Relaxed structures from a DFT study of these cases:
- Si on Ga's site with added H near the interface of amorphous Al2O3 on amorphous InGaZnO4
- Si on Ga's site near the interface of amorphous Al2O3 on amorphous InGaZnO4

They can include metastable forms and reference structures, such as a clean host or a free molecule. Learned potentials proposed many of the starting structures, and made any amorphous part.

A periodic cell (Al52Ga19HIn20O158SiZn20), relaxed in r2SCAN:
271
Lattice="11 0 0 0 11 0 0 0 25.6374" pbc="T T T"
O 7.582 9.488 0.221
O 0.284 9.923 0.239
Ga 8.305 3.767 0.316
In 2.575 3.959 0.494
Zn 6.955 0.262 0.676
Zn 3.552 0.551 0.679
O 5.713 7.193 0.658
Ga 5.697 5.307 1.078
O 8.975 5.341 1.103
In 3.583 7.521 1.075
O 1.396 7.729 1.135
In 9.419 9.093 1.055
O 5.844 3.235 1.169
In 10.958 6.15 1.181
O 3.842 5.396 1.311
O 3.09 2.215 1.637
O 9.093 2.671 1.599
Zn 10.997 2.897 1.641
O 3.355 9.812 1.575
O 0.415 0.975 1.739
Zn 1.478 9.656 1.84
O 0.941 4.473 2.181
O 5.83 0.292 2.341
O 9.658 7.555 2.541
O 8.804 10.613 2.451
Ga 5.802 2.124 2.567
O 6.399 5.557 2.862
Zn 8.458 5.824 2.965
Ga 10.378 0.306 3.088
O 4.309 7.704 3.08
Ga 2.851 2.038 3.434
Zn 8.869 2.881 3.503
O 0.413 9.737 3.495
In 4.288 9.883 3.469
O 1.059 6.711 3.699
O 7.172 2.099 3.801
O 4.605 2.689 3.889
Zn 4.992 4.702 3.975
Ga 1.339 4.867 3.98
Ga 10.758 7.989 3.975
O 2.918 0.36 4.115
In 7.392 10.932 4.117
O 9.375 4.551 4.255
Zn 2.884 7.114 4.256
In 6.05 7.33 4.275
O 1.627 2.999 4.36
O 10.107 1.472 4.484
O 6.04 9.397 4.451
O 3.208 5.184 4.566
O 7.95 6.887 4.974
Zn 1.622 10.225 5.028
O 2.949 8.838 5.101
Ga 5.727 2.434 5.502
O 6.187 4.245 5.523
O 8.783 10.054 5.452
Zn 0.139 2.952 5.683
O 10.681 8.121 5.779
O 6.649 0.93 5.936
O 0.858 4.905 5.9
In 8.297 4.985 5.958
O 5.065 6.827 6.09
In 2.802 4.063 6.404
In 9.777 0.533 6.474
O 4.166 2.357 6.588
In 8.689 8.225 6.56
O 0.828 10.748 6.716
Zn 0.31 6.527 6.759
In 3.881 8.309 6.889
Zn 2.74 0.961 7.145
O 9.758 2.598 7.056
O 1.513 2.529 7.183
O 4.187 10.444 7.222
Zn 5.656 5.379 7.329
O 9.414 6.294 7.379
O 1.758 7.657 7.624
In 6.39 10.824 7.634
O 7.072 8.813 7.745
O 7.452 4.405 7.78
Ga 0.834 9.281 7.866
O 4.012 4.523 8.046
O 8.457 0.4 8.141
In 8.097 2.538 8.521
Ga 4.437 2.714 8.567
O 10.161 9.045 8.647
O 6.092 1.865 8.664
In 0.271 2.949 8.839
O 4.241 8.371 8.947
Zn 8.559 5.484 9.015
O 3.362 1.19 9.128
Ga 3.914 10.296 9.113
O 5.964 6.109 9.2
O 2.049 9.762 9.251
O 0.009 1.038 9.607
Zn 2.317 7.698 9.624
In 6.302 8.136 9.571
O 9.455 3.776 9.667
O 5.732 10.351 9.781
O 1.663 3.973 9.978
In 9.358 10.915 9.994
Ga 9.996 7.897 10.141
O 8.341 7.029 10.209
Ga 4.747 5.322 10.316
O 4.548 3.469 10.386
O 0.542 6.973 10.423
Zn 1.53 0.204 10.456
Zn 6.113 1.189 10.564
O 8.053 1.486 10.586
O 3.448 6.675 10.828
Ga 2.865 3.072 11.141
O 9.553 9.324 11.298
In 1.057 5.29 11.598
H 1.091 10.028 11.629
O 2.193 1.492 11.72
In 9.138 2.832 11.748
O 5.485 6.017 11.947
Zn 7.547 6.282 11.95
O 5.779 8.408 12.027
O 3.459 9.044 11.961
Si 4.322 7.467 12.058
O 5.193 1.145 12.236
O 10.937 3.614 12.29
O 2.811 4.372 12.434
O 8.114 4.54 12.414
Zn 4.929 10.275 12.502
O 10.076 1.089 12.788
Ga 0.895 1.407 13.02
Ga 1.933 9.408 13.006
Ga 9.694 8.949 13.098
O 8.244 7.724 13.238
O 0.451 8.292 13.415
Zn 4.282 4.997 13.47
O 3.724 7.035 13.485
O 0.433 5.65 13.613
Ga 5.862 2.055 13.659
O 7.718 2.191 13.768
Ga 6.655 8.393 13.839
O 5.798 3.866 13.961
O 1.478 10.916 13.963
Al 0.009 4.022 14.094
Al 7.698 4.063 14.064
O 6.228 10.157 14.087
O 1.005 2.598 14.356
Al 0.592 7.008 14.639
O 9.438 9.934 14.605
In 9.28 1.08 14.792
O 9.394 3.782 14.862
O 2.993 9.149 14.873
O 7.437 5.571 15.066
Al 3.642 7.498 15.272
O 5.732 7.604 15.29
O 5.29 1.452 15.358
O 4.122 5.682 15.509
O 1.978 6.744 15.622
Al 1.97 10.412 15.615
O 10.186 7.237 15.651
Al 6.169 10.941 15.672
O 3.058 3.402 15.857
Al 5.817 5.688 15.899
Al 1.403 2.518 16.094
O 0.638 4.284 16.121
Al 2.453 5.056 16.11
Al 8.621 6.488 16.077
Al 9.812 8.983 16.076
O 7.807 0.318 16.227
O 2.244 0.987 16.311
Al 4.586 2.758 16.418
O 8.165 8.249 16.372
O 0.464 9.658 16.351
O 10.533 1.871 16.478
Al 9.819 3.573 16.683
O 5.769 4.066 16.793
O 5.511 9.766 16.803
Al 6.497 8.228 16.955
O 8.914 5.138 17.216
O 8.088 2.791 17.266
O 3.921 7.692 17.287
O 6.643 6.391 17.408
Al 7.288 4.292 17.655
O 2.723 10.145 17.653
Al 7.896 1.139 17.79
O 4.295 1.923 17.931
O 2.492 5.239 17.873
Al 4.186 9.316 17.869
Al 2.627 1.048 18.135
O 1.536 2.582 18.067
Al 0.975 9.584 18.058
Al 2.733 6.894 18.354
O 10.314 3.511 18.517
O 10.171 9.096 18.545
Al 10.885 1.786 18.641
Al 1.133 4.312 18.639
O 1.361 7.954 18.565
O 6.482 0.529 18.662
O 6.732 8.51 18.73
O 0.876 0.2 18.826
O 9.324 0.803 18.763
O 0.099 5.754 18.902
Al 9.448 5.049 19.23
Al 7.197 6.794 19.166
Al 10.685 7.444 19.28
O 7.468 4.732 19.358
O 8.931 6.841 19.352
Al 5.109 1.511 19.478
O 4.544 9.348 19.648
Al 9.474 10.294 19.662
Al 6.376 9.975 19.809
O 3.33 0.877 19.885
O 3.46 6.749 19.959
O 1.867 4.25 20.346
O 0.446 1.913 20.449
O 5.947 6.391 20.366
O 5.981 2.801 20.46
O 7.99 10.179 20.526
Al 0.975 0.199 20.717
Al 6.152 4.623 20.797
Al 4.844 7.766 20.758
O 5.56 0.355 20.892
O 2.064 9.757 20.858
O 9.77 4.71 20.957
O 0.103 7.483 21.009
Al 3.751 10.471 20.961
Al 2.944 5.475 21.061
O 10.446 10.366 21.086
Al 1.294 3.001 21.477
O 6.2 8.782 21.472
O 4.374 4.576 21.636
Al 6.595 1.66 21.825
Al 0.057 5.786 21.818
Al 1.661 8.177 21.781
O 3.614 8.254 22.018
O 1.827 6.286 22.162
Al 7.59 9.618 22.152
O 8.263 2.343 22.256
O 7.187 4.857 22.31
Al 8.868 4.195 22.399
O 0.999 0.474 22.536
O 2.694 2.459 22.496
O 0.445 3.982 22.644
O 3.864 10.936 22.77
Al 4.141 3.374 22.918
Al 10.61 10.247 22.876
O 6.984 0.106 23.017
O 9.063 9.084 23.001
O 5.61 2.405 23.131
O 9.792 5.944 23.102
Al 2.467 0.862 23.311
O 0.766 8.863 23.282
O 5.027 6.442 23.607
Al 4.149 7.913 23.642
Al 6.583 5.767 23.715
Al 9.285 7.468 23.772
Al 5.347 10.834 23.752
Al 8.706 1.73 23.878
O 10 0.539 24.192
O 9.314 3.549 24.208
O 7.584 7.174 24.194
Al 0.101 3.95 24.336
O 5.362 9.128 24.259
O 4.06 3.487 24.684
O 2.83 8.05 24.767
O 2.149 0.546 24.971
Al 5.714 2.652 25.022
Al 1.048 8.401 25.018
O 6.703 4.617 25.101
O 5.198 0.82 25.233
O 7.503 1.959 25.184
O 0.996 5.165 25.22
O 10.271 7.671 25.238
Al 6.566 8.23 25.206
O 0.588 2.589 25.344
Al 0.444 0.755 25.506

A periodic cell (Al52Ga19HIn20O158SiZn20, charge +2), relaxed in r2SCAN:
271
Lattice="11 0 0 0 11 0 0 0 25.6374" pbc="T T T"
O 7.57 9.496 0.224
O 0.273 9.93 0.242
Ga 8.306 3.75 0.303
In 2.578 3.955 0.514
Zn 6.953 0.261 0.727
Zn 3.547 0.562 0.698
O 5.699 7.2 0.65
In 9.406 9.11 1.038
Ga 5.697 5.313 1.052
O 8.98 5.33 1.069
In 10.953 6.159 1.146
In 3.58 7.529 1.09
O 1.398 7.738 1.139
O 5.85 3.245 1.175
O 3.846 5.393 1.345
O 9.081 2.675 1.624
Zn 10.986 2.913 1.643
O 0.394 0.985 1.749
O 3.075 2.203 1.697
O 3.298 9.898 1.699
Zn 1.429 9.654 1.854
O 0.923 4.499 2.177
O 5.809 0.317 2.4
O 9.604 7.559 2.514
O 8.745 10.633 2.457
Ga 5.758 2.151 2.578
O 6.395 5.592 2.845
Zn 8.437 5.824 2.903
Ga 10.318 0.343 3.074
O 4.273 7.75 3.091
Ga 2.819 2.05 3.493
Zn 8.829 2.922 3.508
O 0.338 9.757 3.495
In 4.199 9.934 3.588
O 1.003 6.751 3.708
O 7.123 2.165 3.844
O 4.574 2.741 3.901
Zn 4.947 4.751 3.913
Ga 1.289 4.918 3.971
Ga 10.665 7.998 3.964
In 7.322 10.961 4.13
O 9.373 4.597 4.243
Zn 2.835 7.15 4.235
In 6.03 7.372 4.236
O 2.875 0.463 4.427
O 1.593 3.065 4.367
O 10.076 1.5 4.495
O 5.97 9.431 4.523
O 3.175 5.231 4.556
O 7.903 6.96 5.005
O 2.876 8.848 5.13
Zn 1.468 10.145 5.069
Ga 5.768 2.512 5.467
O 6.18 4.336 5.497
O 8.691 10.113 5.5
Zn 0.109 3 5.647
O 10.601 8.192 5.759
O 0.83 4.987 5.936
In 8.308 5.061 5.941
O 6.571 0.959 5.955
O 5.016 6.873 6.054
In 2.783 4.15 6.378
In 9.74 0.584 6.468
O 4.178 2.478 6.566
In 8.592 8.299 6.596
Zn 0.244 6.631 6.74
Zn 2.81 0.986 6.787
O 0.783 10.794 6.774
In 3.856 8.317 6.903
O 1.534 2.59 7.145
O 9.74 2.681 7.055
Zn 5.685 5.432 7.207
O 4.157 10.429 7.198
O 9.347 6.394 7.388
O 1.674 7.768 7.681
In 6.367 10.862 7.666
O 7.456 4.412 7.759
O 7.03 8.876 7.923
Ga 0.81 9.402 8.006
O 8.428 0.498 8.137
O 4.029 4.609 8.074
Ga 4.369 2.708 8.51
In 8.108 2.617 8.566
O 6.062 1.947 8.658
In 0.219 3.107 8.692
O 10.081 9.165 8.652
O 3.273 1.212 8.949
Zn 8.416 5.612 8.984
O 4.071 8.367 9.011
O 6.005 6.197 9.087
Ga 3.812 10.308 9.058
O 1.925 9.925 9.471
O 10.898 1.254 9.614
Zn 2.233 7.5 9.59
O 9.583 4.072 9.707
In 6.162 8.193 9.771
O 5.545 10.462 9.812
Ga 4.699 5.261 9.909
Zn 1.685 0.835 10.041
In 9.365 10.947 9.951
O 1.518 4.085 10.051
Ga 9.862 7.979 10.103
O 4.409 3.446 10.339
O 0.361 6.967 10.311
O 8.283 7.047 10.289
Zn 6.02 1.352 10.528
O 8.028 1.542 10.534
O 3.265 6.3 10.677
H 2.577 9.727 11.048
Ga 2.755 3.351 11.22
In 0.086 5.145 11.246
O 9.67 9.401 11.309
O 2.216 1.666 11.7
O 3.177 9.569 11.802
In 9.075 2.594 11.933
O 5.417 5.818 11.855
O 6.028 8.552 11.89
Zn 7.491 6.232 11.996
Zn 5.092 10.21 12.107
O 5.246 1.115 12.231
Si 3.856 6.138 12.208
O 10.881 3.413 12.313
O 8.174 4.487 12.416
O 3.118 4.647 12.589
O 10.174 0.898 12.826
Ga 0.988 1.256 13.026
Ga 9.751 8.905 13.086
O 3.47 7.259 13.29
O 8.307 7.667 13.258
O 0.554 8.242 13.318
Ga 2.237 9.102 13.306
O 0.337 5.563 13.401
Ga 6.032 1.785 13.701
Ga 6.659 8.43 13.682
O 7.873 2.066 13.759
O 1.573 10.759 13.93
O 5.911 3.62 13.955
Al 0.064 3.954 14.085
Al 7.74 4.001 14.068
Zn 4.092 4.057 14.106
O 6.332 10.193 14.084
O 1.146 2.548 14.284
Al 0.604 6.88 14.469
O 9.518 9.823 14.631
In 9.372 0.913 14.841
O 9.434 3.761 14.857
O 7.446 5.514 15.028
O 3.12 9.124 14.98
Al 3.711 7.438 15.235
O 5.751 7.577 15.201
O 5.385 1.371 15.435
O 4.164 5.65 15.381
O 2.004 6.684 15.469
O 10.263 7.152 15.559
Al 2.028 10.39 15.665
Al 6.247 10.842 15.71
O 3.197 3.382 15.762
Al 5.854 5.712 15.867
O 0.741 4.259 15.965
Al 8.694 6.417 15.974
Al 1.407 2.473 16.063
Al 2.44 5.053 16.09
Al 9.9 8.873 16.088
O 7.882 0.236 16.271
O 2.304 0.986 16.295
O 10.58 1.855 16.412
O 8.255 8.142 16.382
O 0.525 9.616 16.359
Al 4.69 2.675 16.481
Al 9.766 3.504 16.674
O 5.781 4.063 16.762
O 5.556 9.673 16.803
Al 6.585 8.18 16.943
O 8.082 2.758 17.245
O 8.928 5.104 17.173
O 3.914 7.616 17.249
O 6.627 6.362 17.397
Al 7.297 4.291 17.637
O 2.768 10.117 17.623
Al 7.914 1.106 17.811
O 2.503 5.205 17.835
Al 4.215 9.238 17.852
O 4.298 1.92 17.979
O 1.565 2.581 18.019
Al 1.016 9.551 18.077
Al 2.649 1.018 18.152
Al 2.761 6.848 18.373
O 10.335 3.48 18.473
O 10.213 9.07 18.544
O 1.393 7.912 18.559
O 6.484 0.503 18.651
Al 10.92 1.768 18.668
Al 1.168 4.283 18.671
O 6.792 8.48 18.721
O 0.928 0.194 18.802
O 9.366 0.787 18.754
O 0.127 5.715 18.889
Al 9.469 5.019 19.232
Al 7.227 6.765 19.164
O 7.496 4.702 19.341
O 8.963 6.803 19.34
Al 10.71 7.409 19.282
Al 5.122 1.471 19.515
O 4.569 9.295 19.629
Al 9.495 10.268 19.659
Al 6.399 9.933 19.806
O 3.34 0.828 19.9
O 3.489 6.704 19.966
O 0.491 1.905 20.433
O 1.905 4.224 20.352
O 5.973 6.358 20.356
O 5.998 2.77 20.471
O 8.011 10.175 20.521
Al 1.017 0.182 20.714
Al 6.168 4.594 20.804
Al 4.875 7.731 20.767
O 2.072 9.72 20.834
O 5.577 0.311 20.896
O 9.797 4.676 20.954
O 0.122 7.452 21.007
Al 3.771 10.408 20.978
Al 2.972 5.452 21.09
O 10.478 10.36 21.071
Al 1.321 2.981 21.495
O 6.234 8.754 21.456
O 4.401 4.551 21.654
Al 6.612 1.635 21.839
Al 0.076 5.765 21.832
Al 1.67 8.159 21.781
O 3.639 8.265 22.007
O 1.85 6.277 22.172
Al 7.607 9.61 22.151
O 8.274 2.33 22.258
O 7.202 4.844 22.308
Al 8.88 4.178 22.4
O 1.026 0.466 22.524
O 2.714 2.444 22.509
O 0.471 3.975 22.648
O 3.88 10.919 22.78
Al 4.157 3.355 22.939
Al 10.627 10.244 22.868
O 7.002 0.097 23.023
O 9.084 9.079 22.993
O 5.617 2.372 23.148
O 9.8 5.931 23.099
Al 2.486 0.846 23.32
O 0.786 8.86 23.277
O 5.037 6.451 23.586
Al 4.16 7.924 23.643
Al 6.591 5.766 23.703
Al 9.295 7.46 23.765
Al 5.363 10.841 23.769
Al 8.714 1.716 23.88
O 10.021 0.539 24.185
O 9.33 3.536 24.206
O 7.593 7.172 24.195
Al 0.115 3.947 24.339
O 5.377 9.131 24.252
O 4.067 3.473 24.706
O 2.85 8.081 24.785
O 2.153 0.541 24.982
Al 5.724 2.642 25.035
Al 1.057 8.413 25.017
O 6.699 4.616 25.092
O 7.515 1.959 25.194
O 1.016 5.166 25.213
O 10.281 7.675 25.23
Al 6.57 8.229 25.201
O 5.207 0.811 25.267
O 0.602 2.594 25.361
Al 0.447 0.761 25.51

A periodic cell (Al52Ga19HIn20O158SiZn20, charge +2), relaxed in r2SCAN:
271
Lattice="11 0 0 0 11 0 0 0 25.6374" pbc="T T T"
O 7.571 9.49 0.223
O 0.27 9.918 0.23
Ga 8.306 3.759 0.312
In 2.579 3.959 0.51
O 5.695 7.194 0.646
Zn 6.955 0.263 0.699
Zn 3.538 0.561 0.677
In 9.409 9.096 1.042
Ga 5.697 5.311 1.068
O 8.976 5.335 1.095
In 3.577 7.527 1.084
O 1.393 7.731 1.141
O 5.843 3.24 1.172
In 10.957 6.144 1.165
O 3.843 5.394 1.345
O 9.092 2.67 1.61
Zn 0 2.899 1.636
O 3.327 9.855 1.631
O 0.408 0.969 1.737
O 3.086 2.208 1.673
Zn 1.45 9.664 1.831
O 0.942 4.478 2.191
O 5.826 0.309 2.383
O 8.773 10.624 2.45
O 9.643 7.56 2.527
Ga 5.78 2.146 2.577
O 6.398 5.582 2.856
Zn 8.453 5.83 2.943
Ga 10.345 0.327 3.076
O 4.303 7.735 3.09
Ga 2.843 2.051 3.47
Zn 8.861 2.91 3.502
O 0.388 9.756 3.494
In 4.255 9.922 3.514
O 1.039 6.721 3.711
O 7.15 2.149 3.825
O 4.595 2.729 3.909
Zn 4.969 4.741 3.942
Ga 1.331 4.888 3.991
Ga 10.735 8.001 3.955
In 7.355 10.958 4.112
Zn 2.858 7.141 4.225
O 2.931 0.426 4.291
O 9.39 4.575 4.26
In 6.042 7.355 4.268
O 1.631 3.039 4.391
O 10.109 1.497 4.484
O 6.002 9.426 4.513
O 3.206 5.225 4.601
O 7.941 6.916 4.964
Zn 1.554 10.22 5.037
O 2.906 8.855 5.098
Ga 5.763 2.504 5.484
O 6.184 4.319 5.517
O 8.754 10.104 5.45
Zn 0.154 2.983 5.681
O 10.66 8.162 5.76
O 6.647 0.99 5.959
O 0.869 4.955 5.954
In 8.307 5.022 5.95
O 5.081 6.86 6.118
In 2.819 4.146 6.447
In 9.758 0.582 6.456
In 8.665 8.262 6.508
O 4.214 2.471 6.639
O 0.817 10.801 6.746
Zn 0.288 6.594 6.752
In 3.87 8.338 6.855
Zn 2.823 1.01 6.976
O 9.768 2.663 7.055
O 1.562 2.58 7.213
O 4.184 10.466 7.227
Zn 5.684 5.398 7.304
O 9.385 6.356 7.396
In 6.396 10.865 7.629
O 1.725 7.748 7.654
O 7.074 8.866 7.726
O 7.447 4.42 7.773
Ga 0.834 9.375 7.93
O 8.462 0.454 8.145
O 4.039 4.598 8.171
In 8.094 2.571 8.539
Ga 4.428 2.735 8.615
O 6.08 1.891 8.73
O 10.152 9.131 8.69
In 0.219 3.086 8.767
O 4.216 8.369 8.923
Zn 8.509 5.541 9.016
O 3.369 1.186 9.082
Ga 3.907 10.268 9.108
O 6.019 6.117 9.248
O 2.007 9.832 9.394
In 6.306 8.155 9.507
O 10.972 1.194 9.617
Zn 2.267 7.716 9.611
O 9.431 3.848 9.691
O 5.71 10.327 9.814
O 1.602 4.039 10.026
In 9.414 10.934 9.983
Zn 1.717 0.652 10.074
Ga 4.651 5.319 10.153
O 8.316 7.106 10.234
Ga 9.977 7.951 10.15
O 0.501 6.99 10.412
O 4.458 3.485 10.467
Zn 6.139 1.17 10.58
O 8.073 1.466 10.592
O 3.433 6.679 10.753
Ga 2.773 3.198 11.247
O 9.759 9.386 11.346
In 0.818 5.296 11.578
O 2.208 1.526 11.706
In 9.148 2.777 11.767
O 3.432 9.031 11.927
O 5.352 5.977 12.011
Zn 7.578 6.282 11.96
Si 4.317 7.415 11.978
O 5.732 8.35 12.116
O 5.229 1.103 12.249
O 10.926 3.568 12.329
O 8.115 4.528 12.401
Zn 4.986 10.236 12.45
O 2.728 4.516 12.552
O 10.13 0.979 12.775
Ga 0.934 1.287 13.008
Ga 9.766 8.978 13.141
H 2.911 6.217 13.233
O 8.285 7.758 13.204
Ga 2.169 9.141 13.269
Zn 4.45 4.699 13.357
O 3.384 7.073 13.37
O 0.531 8.247 13.432
O 0.338 5.638 13.625
Ga 5.98 1.911 13.685
O 7.822 2.128 13.719
Ga 6.716 8.386 13.887
O 1.615 10.781 13.869
O 5.901 3.729 13.993
Al 0.049 3.968 14.141
Al 7.761 4.028 14.059
O 6.27 10.146 14.097
O 1.011 2.488 14.339
Al 0.549 6.962 14.695
O 9.511 9.893 14.681
In 9.338 1.021 14.805
O 9.409 3.73 14.874
O 3.107 9.094 14.948
O 7.456 5.561 15.02
O 4.151 5.638 15.348
O 5.686 7.565 15.252
O 5.344 1.395 15.378
Al 3.688 7.442 15.409
O 2.005 6.698 15.588
Al 2.032 10.389 15.633
O 10.196 7.217 15.749
Al 6.207 10.884 15.71
O 3.1 3.357 15.816
Al 5.838 5.641 15.853
O 0.686 4.25 16.017
Al 1.429 2.481 16.078
Al 2.475 4.997 16.067
Al 8.606 6.463 16.097
O 7.845 0.27 16.241
Al 9.833 8.967 16.215
O 2.286 0.964 16.287
O 8.131 8.231 16.307
O 0.545 9.614 16.315
Al 4.615 2.709 16.41
O 10.556 1.839 16.477
Al 9.787 3.512 16.691
O 5.77 4.049 16.769
O 5.511 9.699 16.797
Al 6.504 8.184 16.965
O 8.904 5.086 17.199
O 8.078 2.749 17.268
O 3.923 7.629 17.3
O 6.656 6.361 17.367
O 2.764 10.113 17.618
Al 7.279 4.252 17.661
Al 7.9 1.097 17.802
O 2.506 5.197 17.832
O 4.314 1.901 17.928
Al 4.208 9.267 17.895
O 1.557 2.559 18.035
Al 1.024 9.564 18.03
Al 2.656 1.028 18.133
Al 2.72 6.838 18.38
O 10.144 9.076 18.398
O 10.331 3.48 18.493
O 1.364 7.931 18.541
O 6.479 0.479 18.647
Al 10.902 1.752 18.629
Al 1.16 4.274 18.648
O 6.738 8.464 18.726
O 0.903 0.17 18.792
O 9.343 0.771 18.751
O 0.12 5.719 18.858
Al 9.463 5.02 19.211
Al 7.202 6.747 19.168
Al 10.697 7.405 19.237
O 7.469 4.721 19.349
O 8.947 6.819 19.291
Al 5.122 1.477 19.482
Al 9.479 10.247 19.625
O 4.551 9.304 19.653
Al 6.383 9.931 19.821
O 3.345 0.84 19.872
O 3.451 6.711 19.971
O 1.874 4.221 20.345
O 0.467 1.883 20.419
O 5.941 6.358 20.357
O 5.992 2.774 20.453
O 8.007 10.136 20.508
Al 0.992 0.166 20.695
Al 6.143 4.594 20.812
Al 4.849 7.73 20.781
O 2.077 9.727 20.832
O 5.571 0.322 20.886
O 9.772 4.7 20.936
O 0.112 7.46 20.964
O 10.474 10.304 21.034
Al 3.762 10.44 20.97
Al 2.942 5.445 21.086
Al 1.286 2.972 21.479
O 6.213 8.754 21.462
O 4.374 4.545 21.646
Al 6.602 1.64 21.833
Al 0.051 5.775 21.81
Al 1.661 8.157 21.77
O 3.614 8.241 22.018
O 1.815 6.27 22.163
Al 7.595 9.602 22.151
O 8.267 2.333 22.254
O 7.189 4.844 22.307
Al 8.875 4.187 22.395
O 0.998 0.449 22.507
O 2.684 2.44 22.5
O 0.427 3.96 22.632
O 3.866 10.924 22.768
Al 4.135 3.347 22.932
Al 10.61 10.226 22.85
O 6.986 0.091 23.01
O 9.072 9.073 22.988
O 5.605 2.378 23.135
O 9.783 5.938 23.082
Al 2.459 0.838 23.304
O 0.768 8.844 23.265
O 5.028 6.439 23.581
Al 4.148 7.91 23.648
Al 6.583 5.761 23.709
Al 9.284 7.457 23.768
Al 5.349 10.835 23.76
Al 8.712 1.725 23.879
O 10.007 0.531 24.172
O 9.317 3.544 24.209
O 7.582 7.171 24.193
Al 0.106 3.937 24.333
O 5.363 9.125 24.252
O 4.058 3.472 24.696
O 2.832 8.057 24.777
O 2.14 0.53 24.965
Al 5.717 2.645 25.029
Al 1.045 8.396 25.012
O 6.699 4.614 25.099
O 7.507 1.956 25.188
O 1.003 5.152 25.215
O 10.274 7.661 25.23
Al 6.562 8.229 25.202
O 5.2 0.812 25.252
O 0.589 2.579 25.347
Al 0.434 0.749 25.497
